Relaxed crystal structures

Ti5Ge2C3 (R-3m), relaxed in r2SCAN:
{"group": "R-3m", "cell": {"a": 3.088, "c": 46.098}, "sites": [["Ti", "3a", 0, 0, 0], ["Ti", "6c", 0, 0, 0.1915], ["Ti", "6c", 0, 0, 0.2819], ["C", "3b", 0, 0, 0.5], ["C", "6c", 0, 0, 0.3611], ["Ge", "6c", 0, 0, 0.0965]]}
